Relaxed structures from a DFT study of an ordered monolayer of the aminosilane C14H16F17NSi (O-H* + R-SiMe2(NMe2) → O-SiMe2R* + HNMe2, R = 1H,1H,2H,2H-perfluorodecyl) on β-Si3N4(0001) with 6.0 OH and 6.0 NH per nm²; 2 molecules per nm², 1 per cell

They can include metastable forms, forms that only their symmetry keeps from distorting, and reference structures, such as a clean host or a free molecule. Many lattices were held, and may come from another functional. Learned potentials proposed many of the starting structures, and made any amorphous part.

A slab (12 C, 17 F, 21 H, 20 N, 3 O and 16 Si atoms), relaxed in rev-vdW-DF2 with the first 20 atoms held:
89
Lattice="6.5791 3.7984 0 -6.5791 3.7984 0 0 0 42" pbc="T T F"
H 1.971 1.461 1
H 4.328 4.775 1
H 0.28 5.159 1
H -0.657 2.727 1.36
H -3.89 3.005 1.359
H -2.033 5.664 1.36
Si 1.52 2.207 2.197
N -0.203 2.392 2.197
N -4.406 2.779 2.197
N 2.193 3.798 2.197
Si 3.908 4.011 2.197
Si 1.152 5.177 2.197
N -1.97 6.225 2.197
N 1.97 1.372 3.649
Si -1.152 2.42 3.649
Si -3.908 3.586 3.649
N -2.193 3.798 3.649
N 4.406 4.818 3.649
N 0.203 5.205 3.649
Si -1.52 5.389 3.649
Si 1.511 2.206 5.116
N -0.22 2.395 5.117
N -4.398 2.792 5.111
N 2.195 3.8 5.135
Si 3.917 4.004 5.111
Si 1.153 5.186 5.109
N -1.971 6.206 5.107
N 1.949 1.382 6.586
Si -1.159 2.405 6.593
Si -3.926 3.593 6.59
N 4.426 4.786 6.576
N 0.208 5.205 6.563
Si -1.514 5.386 6.577
N -2.199 3.794 6.689
N -0.181 2.406 8.039
N -4.433 2.723 7.971
Si 1.137 5.157 8.04
N -2.021 6.234 8.005
Si 1.536 2.199 8.068
Si 3.88 4.031 8.052
N 2.179 3.796 8.182
H -2.529 5.594 8.631
H -0.467 3.18 8.659
H -3.853 2.898 8.794
H -1.296 1.437 9.221
H -0.631 5.738 9.202
O 2.112 1.382 9.357
O 4.376 4.869 9.378
O 0.122 5.108 9.35
H -3.033 2.853 10.85
H -2.035 4.332 10.981
Si -4.452 4.923 11.016
H 0.421 6.926 11.005
H -0.359 0.924 11.205
H 2.867 3.495 11.344
C -2.96 3.841 11.333
C 0.517 0.316 11.483
H 0.408 3.755 11.698
C 2.339 2.749 11.966
H -2.846 3.665 12.415
C 1.026 3.335 12.51
H -6.101 3.965 12.57
H 3.014 2.519 12.811
F 1.989 5.469 12.904
H 0.425 2.569 13.026
F -0.792 5.541 13.114
C 1.282 4.446 13.507
C -0.018 5.041 14.134
F 5.253 4 14.38
F 2.052 3.996 14.568
F -0.712 4.012 14.717
F -5.41 3.219 14.819
C 0.179 6.161 15.222
C 5.467 3.226 15.487
F -2.177 6.186 15.657
F -2.502 2.005 15.788
F 0.573 5.563 16.382
F 0.121 1.124 16.618
C 5.567 4.167 16.743
C -2.235 1.339 16.948
F -3.789 3.862 17.334
F 3.259 4.379 17.284
F -1.062 3.305 17.636
F 5.671 3.388 17.857
C -2.009 2.42 18.062
C -3.28 3.257 18.43
F -4.234 2.485 18.991
F -1.572 1.817 19.207
F -2.918 4.21 19.32

A slab (12 C, 17 F, 21 H, 20 N, 3 O and 16 Si atoms), relaxed in rev-vdW-DF2 with the first 20 atoms held:
89
Lattice="6.5791 3.7984 0 -6.5791 3.7984 0 0 0 42" pbc="T T F"
H 1.971 1.461 1
H 4.328 4.775 1
H 0.28 5.159 1
H -0.657 2.727 1.36
H -3.89 3.005 1.359
H -2.033 5.664 1.36
Si 1.52 2.207 2.197
N -0.203 2.392 2.197
N -4.406 2.779 2.197
N 2.193 3.798 2.197
Si 3.908 4.011 2.197
Si 1.152 5.177 2.197
N -1.97 6.225 2.197
N 1.97 1.372 3.649
Si -1.152 2.42 3.649
Si -3.908 3.586 3.649
N -2.193 3.798 3.649
N 4.406 4.818 3.649
N 0.203 5.205 3.649
Si -1.52 5.389 3.649
Si 1.51 2.203 5.112
N -0.218 2.401 5.106
N -4.396 2.792 5.116
N 2.194 3.796 5.137
Si 3.915 4.006 5.109
Si 1.154 5.186 5.117
N -1.963 6.211 5.11
N 1.938 1.372 6.578
Si -1.155 2.415 6.577
Si -3.914 3.599 6.593
N 4.401 4.817 6.562
N 0.221 5.216 6.587
Si -1.507 5.4 6.588
N -2.191 3.802 6.686
N -0.16 2.435 8
N -4.404 2.749 8.037
Si 3.902 4.037 8.042
N -2.009 6.277 7.964
Si 1.562 2.221 8.057
Si 1.131 5.169 8.068
N 2.199 3.818 8.2
H -0.472 3.185 8.633
H -3.594 2.613 8.662
H -2.049 5.718 8.818
H -1.261 1.459 9.197
H -4.688 4.198 9.225
O 4.394 4.928 9.345
O 2.029 1.367 9.386
O 0.113 5.113 9.357
H 0.572 2.71 10.958
Si 0.217 5.163 11.039
H 2.702 5.184 11.091
H -4.516 3.053 11.154
H 5.352 3.399 11.265
H -2.188 5.694 11.314
C 1.905 5.822 11.511
C -1.242 6.163 11.641
H -1.02 3.089 11.659
C 0.047 3.383 11.658
F 0.781 0.869 12.542
H 2.031 5.847 12.604
H -1.258 6.206 12.744
H 1.735 3.424 13.034
C 0.656 3.192 13.056
C 0.51 1.767 13.555
H 0.197 3.85 13.813
F -0.783 1.514 13.985
F -3.825 5.238 14.22
F 0.77 6.722 14.54
C 1.475 1.423 14.725
F -3.237 2.792 15.139
C -5.352 3.844 15.444
F 1.382 2.408 15.671
C -4.064 3.263 16.121
F 0.268 0.221 16.399
F 3.795 4.257 16.391
F 1.293 5.065 16.619
F -3.436 4.276 16.788
C 2.239 5.9 17.142
C 3.526 5.054 17.466
F -2.005 2.113 17.659
F -1.745 6.151 17.974
F 1.752 6.443 18.293
F 2.288 3.363 18.598
C 3.4 4.145 18.733
C 4.622 3.203 18.999
F 5.74 3.931 19.208
F 3.264 4.927 19.842
F -2.217 6.276 20.112

A slab (12 C, 17 F, 21 H, 20 N, 3 O and 16 Si atoms), relaxed in rev-vdW-DF2 with the first 20 atoms held:
89
Lattice="6.5791 3.7984 0 -6.5791 3.7984 0 0 0 42" pbc="T T F"
H 1.971 1.461 1
H 4.328 4.775 1
H 0.28 5.159 1
H -0.657 2.727 1.36
H -3.89 3.005 1.359
H -2.033 5.664 1.36
Si 1.52 2.207 2.197
N -0.203 2.392 2.197
N -4.406 2.779 2.197
N 2.193 3.798 2.197
Si 3.908 4.011 2.197
Si 1.152 5.177 2.197
N -1.97 6.225 2.197
N 1.97 1.372 3.649
Si -1.152 2.42 3.649
Si -3.908 3.586 3.649
N -2.193 3.798 3.649
N 4.406 4.818 3.649
N 0.203 5.205 3.649
Si -1.52 5.389 3.649
Si 1.51 2.203 5.112
N -0.218 2.401 5.106
N -4.396 2.793 5.116
N 2.193 3.796 5.138
Si 3.915 4.006 5.109
Si 1.154 5.186 5.117
N -1.962 6.212 5.11
N 1.937 1.373 6.579
Si -1.155 2.416 6.576
Si -3.915 3.599 6.593
N 4.401 4.817 6.562
N 0.221 5.217 6.587
Si -1.507 5.401 6.588
N -2.192 3.803 6.686
N -0.161 2.435 8.001
N -4.403 2.75 8.037
Si 3.901 4.037 8.042
N -2.011 6.278 7.964
Si 1.561 2.221 8.058
Si 1.131 5.171 8.069
N 2.198 3.818 8.201
H -0.472 3.186 8.633
H -3.592 2.613 8.66
H -2.061 5.715 8.815
H -1.263 1.461 9.191
H -4.685 4.197 9.222
O 4.392 4.931 9.344
O 2.028 1.366 9.387
O 0.114 5.118 9.357
Si 0.191 5.176 11.039
H 0.711 2.764 11.08
H 2.674 5.22 11.105
H -4.565 3.081 11.214
H 5.339 3.423 11.253
H -2.216 5.73 11.265
H -1.016 3.033 11.419
C 1.869 5.837 11.54
C 0.005 3.398 11.646
C -1.271 6.183 11.618
H 1.993 5.831 12.634
F 0.981 1.021 12.71
H -1.311 6.216 12.719
C 0.293 3.251 13.148
H 1.3 3.633 13.389
F -1.046 1.313 13.59
C 0.252 1.8 13.587
H -0.427 3.808 13.77
F 0.707 6.782 14.506
C 0.84 1.547 15.004
F 2.17 1.896 14.962
C -5.867 3.869 15.548
F -3.571 3.298 15.77
F 0.215 2.376 15.896
F 6.105 3.747 16.213
C -4.708 3.464 16.515
F 0.956 5.044 16.52
F 3.519 4.635 16.776
C 1.606 5.939 17.32
F -4.519 4.475 17.411
C 2.93 5.27 17.831
F 4.144 2.449 18.205
F -2.809 2.447 18.289
F 0.809 6.228 18.388
F 1.645 3.441 18.683
C 2.718 4.231 18.981
C 3.945 3.293 19.236
F 5.064 4.028 19.429
F 2.469 4.902 20.141
F 3.705 2.562 20.349
